Relaxed surfaces of ZrNb3In10 (Amm2)

Miller indices refer to the conventional cell with roughly a = 3.0 Å, b = 14.4 Å, c = 14.3 Å. A slab's termination, or an adsorbate's site, needn't be the most stable one. Unless it was free, the lattice is the bulk crystal's, which may come from another functional.

A (011) slab (10 In, 3 Nb and 1 Zr atoms), relaxed in r2SCAN with the first 7 atoms held:
14
Lattice="3.0073 0 0 0 10.1522 0 0 0 23.9466" pbc="T T F"
In 0 8.069 10.164
In 0 5.107 10.723
In 0 2.145 11.368
Nb 1.504 6.91 12.559
In 0 9.536 12.859
In 0 4.463 13.685
Nb 1.504 1.86 13.971
In 0 5.449 7.613
Zr 1.504 8.24 7.598
In 0 0.8 8.102
Nb 1.504 3.214 9.02
In 0 7.148 15.273
In 0 10.108 15.789
In 0 3.214 16.448

A (011) slab (10 In, 3 Nb and 1 Zr atoms), relaxed in r2SCAN with the first 7 atoms held:
14
Lattice="3.0073 0 0 0 10.1522 0 0 0 23.9466" pbc="T T F"
Zr 1.504 8.24 6.348
In 0 5.449 6.363
In 0 0.8 6.852
Nb 1.504 3.214 7.77
In 0 8.069 8.914
In 0 5.107 9.473
In 0 2.145 10.118
Nb 1.504 6.947 11.314
In 0 9.508 11.706
In 0 4.467 12.41
Nb 1.504 1.822 12.753
In 0 7.092 14.06
In 0 10.102 14.616
In 0 3.292 15.174

A (011) slab (10 In, 3 Nb and 1 Zr atoms), relaxed in r2SCAN with the first 7 atoms held:
14
Lattice="3.0073 0 0 0 10.1522 0 0 0 23.9466" pbc="T T F"
In 0 3.214 6.249
In 0 10.108 6.907
In 0 7.148 7.424
Nb 1.504 1.86 8.726
In 0 4.463 9.011
In 0 9.536 9.838
Nb 1.504 6.91 10.138
In 0 2.126 11.361
In 0 5.136 12.034
In 0 8.1 12.52
Nb 1.504 3.206 13.7
In 0 0.789 14.616
In 0 5.43 15.125
Zr 1.504 8.217 15.088

A (011) slab with H added as an adsorbate (1 H, 20 In, 6 Nb and 2 Zr atoms), relaxed in r2SCAN with the first 14 atoms held:
29
Lattice="6.0146 0 0 0 10.1522 0 0 0 23.9466" pbc="T T F"
In 0 3.214 6.249
In 3.007 3.214 6.249
In 0 10.108 6.907
In 3.007 10.108 6.907
In 0 7.148 7.424
In 3.007 7.148 7.424
Nb 1.504 1.86 8.726
Nb 4.511 1.86 8.726
In 0 4.463 9.011
In 3.007 4.463 9.011
In 0 9.536 9.838
In 3.007 9.536 9.838
Nb 1.504 6.91 10.138
Nb 4.511 6.91 10.138
In 0 2.121 11.346
In 3.007 2.111 11.353
In 0 5.12 12
In 3.007 5.125 11.998
In 0 8.07 12.542
In 3.007 8.075 12.569
Nb 1.507 3.219 13.677
Nb 4.507 3.219 13.676
In -0.001 0.799 14.473
In 3.007 0.776 14.565
In 3.007 5.501 15.036
In 0 5.436 15.068
Zr 1.426 8.26 15.185
Zr 4.587 8.26 15.185
H 6.014 8.479 16.59

A (011) slab with H added as an adsorbate (1 H, 20 In, 6 Nb and 2 Zr atoms), relaxed in r2SCAN with the first 14 atoms held:
29
Lattice="6.0146 0 0 0 10.1522 0 0 0 23.9466" pbc="T T F"
In 0 3.214 6.249
In 3.007 3.214 6.249
In 0 10.108 6.907
In 3.007 10.108 6.907
In 0 7.148 7.424
In 3.007 7.148 7.424
Nb 1.504 1.86 8.726
Nb 4.511 1.86 8.726
In 0 4.463 9.011
In 3.007 4.463 9.011
In 0 9.536 9.838
In 3.007 9.536 9.838
Nb 1.504 6.91 10.138
Nb 4.511 6.91 10.138
In 0 2.129 11.358
In 3.007 2.147 11.372
In 0 5.119 11.997
In 3.007 5.145 12.038
In 0 8.07 12.522
In 3.007 8.106 12.514
Nb 1.475 3.232 13.723
Nb 4.54 3.232 13.723
In 0 0.697 14.425
In 3.007 0.855 14.718
H 0 3.031 14.983
In 0 5.594 15.036
Zr 1.529 8.266 15.082
Zr 4.486 8.266 15.082
In 3.007 5.462 15.156

A (011) slab with N added as an adsorbate (20 In, 1 N, 6 Nb and 2 Zr atoms), relaxed in r2SCAN with the first 14 atoms held:
29
Lattice="6.0146 0 0 0 10.1522 0 0 0 23.9466" pbc="T T F"
In 0 3.214 6.249
In 3.007 3.214 6.249
In 0 10.108 6.907
In 3.007 10.108 6.907
In 0 7.148 7.424
In 3.007 7.148 7.424
Nb 1.504 1.86 8.726
Nb 4.511 1.86 8.726
In 0 4.463 9.011
In 3.007 4.463 9.011
In 0 9.536 9.838
In 3.007 9.536 9.838
Nb 1.504 6.91 10.138
Nb 4.511 6.91 10.138
In 3.007 2.132 11.347
In 0 2.122 11.361
In 0 5.125 12
In 3.007 5.138 12.027
In 3.007 8.084 12.508
In 0 8.104 12.55
Nb 1.513 3.212 13.696
Nb 4.501 3.212 13.696
In 3.007 0.784 14.469
In 0 0.988 14.808
In 0 5.493 15.019
In 3.007 5.447 15.147
Zr 1.48 8.301 15.166
Zr 4.533 8.301 15.166
N 6.014 9.249 16.068

A (011) slab with N added as an adsorbate (20 In, 1 N, 6 Nb and 2 Zr atoms), relaxed in r2SCAN with the first 14 atoms held:
29
Lattice="6.0146 0 0 0 10.1522 0 0 0 23.9466" pbc="T T F"
In 0 3.214 6.249
In 3.007 3.214 6.249
In 0 10.108 6.907
In 3.007 10.108 6.907
In 0 7.148 7.424
In 3.007 7.148 7.424
Nb 1.504 1.86 8.726
Nb 4.511 1.86 8.726
In 0 4.463 9.011
In 3.007 4.463 9.011
In 0 9.536 9.838
In 3.007 9.536 9.838
Nb 1.504 6.91 10.138
Nb 4.511 6.91 10.138
In 0 2.128 11.324
In 3.007 2.11 11.353
In 0 5.094 11.971
In 3.007 5.142 12.025
In 3.007 8.093 12.527
In 0 8.042 12.6
Nb 1.506 3.211 13.669
Nb 4.509 3.211 13.669
In 0 0.779 14.299
In 3.007 0.787 14.613
In 0 5.439 14.997
In 3.007 5.434 15.127
Zr 1.465 8.275 15.274
Zr 4.549 8.275 15.274
N 0 8.831 16.402

A (113) slab (80 In, 24 Nb and 8 Zr atoms), relaxed in r2SCAN with the first 50 atoms held:
112
Lattice="11.8001 0 0 3.0584 20.9545 0 0 0 25.0283" pbc="T T F"
Nb 1.039 5.175 10.824
Nb 2.568 15.652 10.824
In 4.065 4.873 10.855
In 2.803 7.669 10.913
In 5.594 15.35 10.855
In 4.332 18.146 10.913
In 9.968 4.072 11.057
In 11.497 14.549 11.057
In 4.639 1.958 11.248
Nb 6.962 3.803 11.16
In 6.168 12.435 11.248
Nb 8.491 14.281 11.16
Zr 2.263 0.06 11.38
Zr 3.792 10.538 11.38
In 12.534 10.301 11.507
In 14.063 20.779 11.507
In 7.973 6.61 11.63
In 9.502 17.087 11.63
Nb 9.708 9.159 11.722
In 6.724 9.444 11.67
Nb 11.237 19.636 11.722
In 8.253 19.921 11.67
In 8.686 1.584 12.476
In 12.054 7.501 12.514
In 10.215 12.061 12.476
In 13.584 17.978 12.514
In 2.055 2.961 12.571
In 3.584 13.439 12.571
Nb 2.572 5.815 13.331
Nb 4.101 16.292 13.331
In 5.598 5.513 13.362
In 4.336 8.309 13.42
In 7.127 15.99 13.362
In 5.865 18.786 13.42
In 11.5 4.711 13.564
In 13.03 15.189 13.564
Nb 8.494 4.443 13.667
Nb 10.024 14.92 13.667
In 6.171 2.597 13.755
In 7.701 13.074 13.755
Zr 3.796 0.7 13.887
Zr 5.325 11.177 13.887
In 0.738 0.464 14.014
In 2.267 10.941 14.014
In 9.506 7.249 14.137
In 11.035 17.726 14.137
Nb 11.241 9.799 14.229
In 8.257 10.083 14.177
Nb 12.77 20.276 14.229
In 9.786 20.561 14.177
In 11.002 17.003 7.496
In 10.756 1.773 7.754
In 12.151 12.197 7.956
In 2.769 4.297 8.225
In 2.797 17.587 8.211
In 1.382 7.096 8.286
In 4.265 14.819 8.254
In 8.5 3.6 8.447
In 10.019 14.138 8.355
In 3.611 1.187 8.477
In 5.158 11.685 8.48
Nb 13.069 15.049 8.549
Nb 11.643 4.524 8.551
In 12.546 20.131 8.724
In 11.058 9.621 8.848
Nb 5.634 3.363 8.874
In 6.639 6.059 8.949
Zr 2.392 9.926 8.86
Nb 7.132 13.858 8.896
In 8.127 16.573 8.851
Zr 3.864 20.415 8.858
In 5.242 8.756 9.039
In 6.737 19.217 9.071
Nb 9.846 19.026 9.41
Nb 8.3 8.584 9.472
In 10.484 6.835 9.741
In 8.712 11.479 9.721
In 7.147 0.957 9.755
In 2.416 12.801 9.943
In 0.87 2.314 9.98
In 12.169 17.403 10.075
In 9.894 2.19 15.031
In 1.651 8.05 14.981
In 11.42 12.659 15.046
In 3.595 3.56 15.261
In 5.119 14.007 15.271
In 3.332 18.601 15.281
Nb 3.954 6.395 15.638
Nb 5.491 16.826 15.588
Nb 9.852 5.017 15.976
In 7.115 6.179 15.955
Nb 11.359 15.498 15.97
In 8.602 16.633 15.976
In 7.19 19.35 16.094
In 5.683 8.836 16.152
In 2.687 15.806 16.23
In 1.173 5.3 16.308
Zr 5.219 1.196 16.371
Zr 6.782 11.67 16.364
Nb 12.557 10.384 16.501
Nb 14.01 20.895 16.499
In 7.415 3.321 16.575
In 8.948 13.783 16.586
In 2.135 0.901 16.655
In 3.646 11.393 16.717
In 12.414 18.262 16.729
In 8.071 0.142 16.838
In 10.954 7.775 16.781
In 9.635 10.595 16.806
In 13.168 13.313 17.239
In 11.56 2.777 17.342
In 2.861 8.458 17.544

A (113) slab (80 In, 24 Nb and 8 Zr atoms), relaxed in r2SCAN with the first 59 atoms held:
112
Lattice="11.8001 0 0 3.0584 20.9545 0 0 0 25.0283" pbc="T T F"
In 11.002 17.003 6.246
In 10.756 1.773 6.504
In 12.151 12.197 6.706
In 2.769 4.297 6.975
In 1.382 7.096 7.036
In 4.265 14.819 7.004
In 2.797 17.587 6.961
In 10.019 14.138 7.105
In 3.611 1.187 7.227
In 8.5 3.6 7.197
In 5.158 11.685 7.23
Nb 11.643 4.524 7.301
Nb 13.069 15.049 7.299
In 12.546 20.131 7.474
Nb 5.634 3.363 7.624
In 11.058 9.621 7.598
Zr 2.392 9.926 7.61
Nb 7.132 13.858 7.646
In 8.127 16.573 7.601
Zr 3.864 20.415 7.608
In 6.639 6.059 7.699
In 5.242 8.756 7.789
In 6.737 19.217 7.821
Nb 8.3 8.584 8.222
Nb 9.846 19.026 8.16
In 7.147 0.957 8.505
In 10.484 6.835 8.491
In 8.712 11.479 8.471
In 0.87 2.314 8.73
In 2.416 12.801 8.693
In 12.169 17.403 8.825
In 4.065 4.873 9.605
Nb 1.039 5.175 9.574
In 5.594 15.35 9.605
Nb 2.568 15.652 9.574
In 2.803 7.669 9.663
In 4.332 18.146 9.663
In 9.968 4.072 9.807
In 11.497 14.549 9.807
Nb 6.962 3.803 9.91
Nb 8.491 14.281 9.91
In 4.639 1.958 9.998
In 6.168 12.435 9.998
Zr 2.263 0.06 10.13
Zr 3.792 10.538 10.13
In 12.534 10.301 10.257
In 14.063 20.779 10.257
In 7.973 6.61 10.38
In 6.724 9.444 10.42
In 9.502 17.087 10.38
In 8.253 19.921 10.42
Nb 9.708 9.159 10.472
Nb 11.237 19.636 10.472
In 8.686 1.584 11.226
In 10.215 12.061 11.226
In 2.055 2.961 11.321
In 12.054 7.501 11.264
In 3.584 13.439 11.321
In 13.584 17.978 11.264
Nb 2.648 5.826 12.082
In 7.167 15.943 12.127
Nb 4.181 16.312 12.082
In 5.643 5.464 12.167
In 4.305 8.329 12.216
In 5.806 18.823 12.211
Nb 8.541 4.459 12.407
In 11.549 4.74 12.368
Nb 10.067 14.926 12.391
In 13.076 15.215 12.368
Zr 3.768 0.708 12.619
In 6.21 2.585 12.618
Zr 5.291 11.163 12.635
In 7.732 13.059 12.607
In 0.718 0.437 12.794
In 2.251 10.927 12.794
In 9.518 7.28 12.899
Nb 11.229 9.829 12.928
In 11.023 17.76 12.881
Nb 12.774 20.314 12.93
In 8.215 10.082 12.989
In 9.752 20.568 12.992
In 1.623 8.033 13.735
In 9.899 2.21 13.776
In 11.422 12.675 13.791
In 3.578 3.558 14.012
In 5.106 14.006 14.014
In 3.317 18.587 14.057
Nb 5.517 16.829 14.344
Nb 3.969 6.394 14.404
Nb 9.874 5.039 14.733
In 7.142 6.193 14.721
Nb 11.374 15.519 14.714
In 8.618 16.643 14.712
In 5.685 8.844 14.931
In 7.183 19.365 14.857
In 2.713 15.814 15.029
In 1.194 5.314 15.11
Zr 6.763 11.681 15.15
Zr 5.201 1.209 15.154
Nb 12.535 10.392 15.24
Nb 13.991 20.907 15.237
In 2.131 0.919 15.419
In 7.443 3.339 15.387
In 8.967 13.803 15.388
In 10.95 7.797 15.547
In 3.638 11.408 15.488
In 12.404 18.282 15.474
In 8.076 0.166 15.598
In 9.64 10.62 15.559
In 13.156 13.322 15.994
In 11.546 2.781 16.105
In 2.852 8.474 16.285

A (113) slab with H added as an adsorbate (1 H, 80 In, 24 Nb and 8 Zr atoms), relaxed in r2SCAN with the first 59 atoms held:
113
Lattice="11.8001 0 0 3.0584 20.9545 0 0 0 25.0283" pbc="T T F"
In 11.002 17.003 6.246
In 10.756 1.773 6.504
In 12.151 12.197 6.706
In 2.769 4.297 6.975
In 1.382 7.096 7.036
In 4.265 14.819 7.004
In 2.797 17.587 6.961
In 10.019 14.138 7.105
In 3.611 1.187 7.227
In 8.5 3.6 7.197
In 5.158 11.685 7.23
Nb 11.643 4.524 7.301
Nb 13.069 15.049 7.299
In 12.546 20.131 7.474
Nb 5.634 3.363 7.624
In 11.058 9.621 7.598
Zr 2.392 9.926 7.61
Nb 7.132 13.858 7.646
In 8.127 16.573 7.601
Zr 3.864 20.415 7.608
In 6.639 6.059 7.699
In 5.242 8.756 7.789
In 6.737 19.217 7.821
Nb 8.3 8.584 8.222
Nb 9.846 19.026 8.16
In 7.147 0.957 8.505
In 10.484 6.835 8.491
In 8.712 11.479 8.471
In 0.87 2.314 8.73
In 2.416 12.801 8.693
In 12.169 17.403 8.825
In 4.065 4.873 9.605
Nb 1.039 5.175 9.574
In 5.594 15.35 9.605
Nb 2.568 15.652 9.574
In 2.803 7.669 9.663
In 4.332 18.146 9.663
In 9.968 4.072 9.807
In 11.497 14.549 9.807
Nb 6.962 3.803 9.91
Nb 8.491 14.281 9.91
In 4.639 1.958 9.998
In 6.168 12.435 9.998
Zr 2.263 0.06 10.13
Zr 3.792 10.538 10.13
In 12.534 10.301 10.257
In 14.063 20.779 10.257
In 7.973 6.61 10.38
In 6.724 9.444 10.42
In 9.502 17.087 10.38
In 8.253 19.921 10.42
Nb 9.708 9.159 10.472
Nb 11.237 19.636 10.472
In 8.686 1.584 11.226
In 10.215 12.061 11.226
In 2.055 2.961 11.321
In 12.054 7.501 11.264
In 3.584 13.439 11.321
In 13.584 17.978 11.264
Nb 2.648 5.826 12.081
In 7.168 15.928 12.131
Nb 4.184 16.313 12.083
In 5.646 5.472 12.166
In 4.292 8.318 12.158
In 5.802 18.826 12.21
Nb 8.541 4.464 12.407
In 11.552 4.742 12.37
Nb 10.066 14.927 12.389
In 13.075 15.216 12.36
Zr 3.767 0.715 12.619
In 6.212 2.59 12.616
In 7.73 13.042 12.607
Zr 5.303 11.143 12.657
In 0.718 0.434 12.794
In 2.255 10.931 12.783
In 9.522 7.281 12.897
Nb 11.234 9.834 12.924
In 11.023 17.762 12.88
Nb 12.776 20.315 12.931
In 8.219 10.066 12.996
In 9.754 20.574 12.99
In 1.638 8.046 13.722
In 9.9 2.215 13.775
In 11.439 12.688 13.784
In 3.588 3.575 14.01
In 5.107 14.002 14.033
In 3.329 18.591 14.081
Nb 5.534 16.837 14.336
Nb 3.984 6.419 14.414
Nb 9.877 5.051 14.737
In 7.141 6.196 14.711
Nb 11.369 15.521 14.711
In 8.623 16.661 14.709
In 5.621 8.854 14.923
In 7.18 19.373 14.851
In 2.711 15.814 15.01
In 1.203 5.326 15.103
Zr 5.204 1.214 15.15
Nb 12.538 10.39 15.227
Zr 6.793 11.633 15.212
Nb 13.991 20.919 15.238
In 2.13 0.931 15.413
In 7.448 3.341 15.391
In 8.967 13.821 15.365
In 3.639 11.402 15.475
In 12.411 18.28 15.472
In 8.077 0.162 15.599
In 10.965 7.806 15.551
In 9.687 10.669 15.558
In 13.213 13.322 15.967
In 11.546 2.793 16.106
H 6.732 9.889 16.181
In 2.806 8.461 16.297

A (113) slab with H added as an adsorbate (1 H, 80 In, 24 Nb and 8 Zr atoms), relaxed in r2SCAN with the first 59 atoms held:
113
Lattice="11.8001 0 0 3.0584 20.9545 0 0 0 25.0283" pbc="T T F"
In 2.861 8.458 6.235
In 11.56 2.777 6.437
In 13.168 13.313 6.54
In 8.071 0.142 6.94
In 10.954 7.775 6.997
In 9.635 10.595 6.973
In 12.414 18.262 7.049
In 2.135 0.901 7.123
In 3.646 11.393 7.061
In 7.415 3.321 7.203
In 8.948 13.783 7.192
Nb 12.557 10.384 7.277
Nb 14.01 20.895 7.28
Zr 5.219 1.196 7.407
Zr 6.782 11.67 7.414
In 1.173 5.3 7.47
In 2.687 15.806 7.548
In 5.683 8.836 7.626
In 7.19 19.35 7.684
Nb 9.852 5.017 7.802
In 7.115 6.179 7.823
Nb 11.359 15.498 7.808
In 8.602 16.633 7.802
Nb 3.954 6.395 8.141
Nb 5.491 16.826 8.191
In 3.595 3.56 8.517
In 5.119 14.007 8.507
In 3.332 18.601 8.497
In 9.894 2.19 8.748
In 11.42 12.659 8.733
In 1.651 8.05 8.798
Nb 11.241 9.799 9.549
Nb 12.77 20.276 9.549
In 9.506 7.249 9.642
In 8.257 10.083 9.601
In 11.035 17.726 9.642
In 9.786 20.561 9.601
In 0.738 0.464 9.765
In 2.267 10.941 9.765
Zr 3.796 0.7 9.891
Zr 5.325 11.177 9.891
In 6.171 2.597 10.024
In 7.701 13.074 10.024
Nb 8.494 4.443 10.111
Nb 10.024 14.92 10.111
In 11.5 4.711 10.214
In 13.03 15.189 10.214
In 5.598 5.513 10.417
Nb 2.572 5.815 10.447
In 4.336 8.309 10.358
In 7.127 15.99 10.417
Nb 4.101 16.292 10.447
In 5.865 18.786 10.358
In 2.055 2.961 11.207
In 3.584 13.439 11.207
In 8.686 1.584 11.303
In 12.054 7.501 11.264
In 10.215 12.061 11.303
In 13.584 17.978 11.264
Nb 9.65 9.129 12.07
In 6.7 9.49 12.129
In 9.542 17.076 12.138
Nb 11.175 19.617 12.073
In 8.042 6.558 12.185
In 8.209 19.947 12.166
Zr 3.82 10.549 12.348
Zr 2.283 0.057 12.369
In 12.512 10.248 12.421
In 14.025 20.727 12.428
In 4.634 1.972 12.517
In 6.182 12.456 12.532
Nb 6.96 3.796 12.579
Nb 8.439 14.347 12.626
In 9.996 4.052 12.765
In 11.476 14.524 12.781
In 4.089 4.914 12.922
Nb 1.015 5.132 12.911
In 2.77 7.694 12.938
In 5.594 15.407 12.899
Nb 2.54 15.609 12.905
In 4.269 18.16 12.96
In 12.182 17.398 13.707
In 0.887 2.281 13.805
In 2.373 12.761 13.795
In 7.145 0.943 14.022
In 10.507 6.834 14.061
In 8.694 11.488 14.094
Nb 8.284 8.549 14.31
Nb 9.832 19 14.402
In 5.248 8.754 14.737
In 6.716 19.208 14.74
In 6.649 6.047 14.829
Nb 5.63 3.362 14.882
Nb 7.075 13.916 14.929
In 8.241 16.581 14.871
In 10.998 9.613 15.011
Zr 2.421 9.934 14.963
Zr 3.878 20.394 14.975
In 12.51 20.099 15.147
Nb 11.662 4.499 15.218
Nb 13.075 15.016 15.221
In 3.641 1.175 15.296
In 8.483 3.574 15.335
In 5.123 11.688 15.266
In 9.989 14.069 15.449
In 2.777 4.281 15.52
In 1.376 7.078 15.543
In 4.208 14.747 15.469
In 2.779 17.552 15.627
In 12.129 12.171 15.821
H 6.903 15.524 15.918
In 10.74 1.76 16.018
In 11.031 16.946 16.289

A (113) slab with H added as an adsorbate (1 H, 80 In, 24 Nb and 8 Zr atoms), relaxed in r2SCAN with the first 59 atoms held:
113
Lattice="11.8001 0 0 3.0584 20.9545 0 0 0 25.0283" pbc="T T F"
In 11.002 17.003 6.246
In 10.756 1.773 6.504
In 12.151 12.197 6.706
In 2.769 4.297 6.975
In 1.382 7.096 7.036
In 4.265 14.819 7.004
In 2.797 17.587 6.961
In 10.019 14.138 7.105
In 3.611 1.187 7.227
In 8.5 3.6 7.197
In 5.158 11.685 7.23
Nb 11.643 4.524 7.301
Nb 13.069 15.049 7.299
In 12.546 20.131 7.474
Nb 5.634 3.363 7.624
In 11.058 9.621 7.598
Zr 2.392 9.926 7.61
Nb 7.132 13.858 7.646
In 8.127 16.573 7.601
Zr 3.864 20.415 7.608
In 6.639 6.059 7.699
In 5.242 8.756 7.789
In 6.737 19.217 7.821
Nb 8.3 8.584 8.222
Nb 9.846 19.026 8.16
In 7.147 0.957 8.505
In 10.484 6.835 8.491
In 8.712 11.479 8.471
In 0.87 2.314 8.73
In 2.416 12.801 8.693
In 12.169 17.403 8.825
In 4.065 4.873 9.605
Nb 1.039 5.175 9.574
In 5.594 15.35 9.605
Nb 2.568 15.652 9.574
In 2.803 7.669 9.663
In 4.332 18.146 9.663
In 9.968 4.072 9.807
In 11.497 14.549 9.807
Nb 6.962 3.803 9.91
Nb 8.491 14.281 9.91
In 4.639 1.958 9.998
In 6.168 12.435 9.998
Zr 2.263 0.06 10.13
Zr 3.792 10.538 10.13
In 12.534 10.301 10.257
In 14.063 20.779 10.257
In 7.973 6.61 10.38
In 6.724 9.444 10.42
In 9.502 17.087 10.38
In 8.253 19.921 10.42
Nb 9.708 9.159 10.472
Nb 11.237 19.636 10.472
In 8.686 1.584 11.226
In 10.215 12.061 11.226
In 2.055 2.961 11.321
In 12.054 7.501 11.264
In 3.584 13.439 11.321
In 13.584 17.978 11.264
Nb 2.651 5.827 12.083
In 7.168 15.94 12.123
Nb 4.185 16.31 12.077
In 5.644 5.463 12.163
In 4.312 8.335 12.223
In 5.806 18.826 12.214
Nb 8.542 4.46 12.406
In 11.551 4.742 12.368
Nb 10.07 14.913 12.418
In 13.074 15.225 12.362
Zr 3.765 0.711 12.62
In 6.216 2.58 12.618
Zr 5.296 11.169 12.639
In 7.727 13.057 12.578
In 0.717 0.437 12.792
In 2.252 10.935 12.788
In 9.516 7.285 12.9
Nb 11.238 9.826 12.926
In 11.021 17.753 12.885
Nb 12.777 20.318 12.929
In 8.223 10.095 13.007
In 9.75 20.551 12.997
In 1.631 8.04 13.732
In 9.903 2.212 13.773
In 11.409 12.656 13.779
In 3.583 3.565 14.01
In 5.092 14.007 13.985
In 3.316 18.586 14.046
Nb 5.521 16.824 14.342
Nb 3.979 6.398 14.402
Nb 9.881 5.043 14.735
In 7.144 6.193 14.715
In 8.615 16.693 14.677
Nb 11.414 15.48 14.775
In 7.216 19.378 14.847
In 5.731 8.858 14.947
In 2.718 15.814 15.019
In 1.196 5.319 15.104
Zr 5.199 1.225 15.153
Nb 12.557 10.401 15.242
Zr 6.787 11.726 15.161
Nb 13.992 20.904 15.237
In 2.126 0.918 15.417
In 7.453 3.342 15.393
In 8.883 13.887 15.415
In 10.961 7.812 15.535
In 3.654 11.397 15.484
In 12.402 18.273 15.485
In 8.076 0.162 15.592
In 9.675 10.66 15.578
In 13.129 13.306 15.993
In 11.531 2.784 16.112
H 10.795 14.396 16.179
In 2.886 8.473 16.274

A (113) slab with N added as an adsorbate (80 In, 1 N, 24 Nb and 8 Zr atoms), relaxed in r2SCAN with the first 59 atoms held:
113
Lattice="11.8001 0 0 3.0584 20.9545 0 0 0 25.0283" pbc="T T F"
In 2.861 8.458 6.235
In 11.56 2.777 6.437
In 13.168 13.313 6.54
In 8.071 0.142 6.94
In 10.954 7.775 6.997
In 9.635 10.595 6.973
In 12.414 18.262 7.049
In 2.135 0.901 7.123
In 3.646 11.393 7.061
In 7.415 3.321 7.203
In 8.948 13.783 7.192
Nb 12.557 10.384 7.277
Nb 14.01 20.895 7.28
Zr 5.219 1.196 7.407
Zr 6.782 11.67 7.414
In 1.173 5.3 7.47
In 2.687 15.806 7.548
In 5.683 8.836 7.626
In 7.19 19.35 7.684
Nb 9.852 5.017 7.802
In 7.115 6.179 7.823
Nb 11.359 15.498 7.808
In 8.602 16.633 7.802
Nb 3.954 6.395 8.141
Nb 5.491 16.826 8.191
In 3.595 3.56 8.517
In 5.119 14.007 8.507
In 3.332 18.601 8.497
In 9.894 2.19 8.748
In 11.42 12.659 8.733
In 1.651 8.05 8.798
Nb 11.241 9.799 9.549
Nb 12.77 20.276 9.549
In 9.506 7.249 9.642
In 8.257 10.083 9.601
In 11.035 17.726 9.642
In 9.786 20.561 9.601
In 0.738 0.464 9.765
In 2.267 10.941 9.765
Zr 3.796 0.7 9.891
Zr 5.325 11.177 9.891
In 6.171 2.597 10.024
In 7.701 13.074 10.024
Nb 8.494 4.443 10.111
Nb 10.024 14.92 10.111
In 11.5 4.711 10.214
In 13.03 15.189 10.214
In 5.598 5.513 10.417
Nb 2.572 5.815 10.447
In 4.336 8.309 10.358
In 7.127 15.99 10.417
Nb 4.101 16.292 10.447
In 5.865 18.786 10.358
In 2.055 2.961 11.207
In 3.584 13.439 11.207
In 8.686 1.584 11.303
In 12.054 7.501 11.264
In 10.215 12.061 11.303
In 13.584 17.978 11.264
Nb 9.652 9.131 12.071
In 6.695 9.482 12.129
Nb 11.17 19.617 12.074
In 8.241 19.993 12.096
In 8.039 6.581 12.181
In 9.5 17.056 12.211
Zr 3.818 10.548 12.346
In 12.512 10.251 12.421
In 14.022 20.709 12.392
Zr 2.291 0.071 12.488
In 4.633 2.016 12.517
In 6.164 12.449 12.521
Nb 6.98 3.827 12.56
Nb 8.464 14.282 12.596
In 9.98 4.083 12.752
In 11.486 14.53 12.773
In 4.097 4.941 12.933
Nb 1.007 5.145 12.909
In 2.769 7.695 12.937
In 5.634 15.408 12.932
Nb 2.528 15.596 12.905
In 4.251 18.101 12.98
In 0.669 2.302 13.706
In 12.18 17.421 13.716
In 2.385 12.762 13.815
In 7.188 0.991 13.925
In 8.706 11.46 14.035
In 10.502 6.834 14.074
Nb 8.295 8.574 14.326
Nb 9.768 19.031 14.382
In 6.729 18.94 14.537
In 5.231 8.746 14.74
N 5.566 20.905 14.686
In 6.682 6.074 14.838
Nb 5.676 3.399 14.866
Nb 7.134 13.8 14.881
In 11.026 9.603 15.022
Zr 2.403 9.915 14.965
In 8.174 16.451 15.018
In 12.379 20.14 15.133
Zr 3.698 20.383 15.055
Nb 11.674 4.495 15.228
Nb 13.053 15.006 15.225
In 5.123 11.669 15.276
In 8.508 3.624 15.351
In 10.022 14.019 15.433
In 4.223 1.035 15.511
In 2.755 4.145 15.469
In 1.388 7.042 15.537
In 4.248 14.799 15.473
In 2.694 17.519 15.706
In 12.221 12.157 15.919
In 10.7 1.775 16.078
In 10.976 16.936 16.272
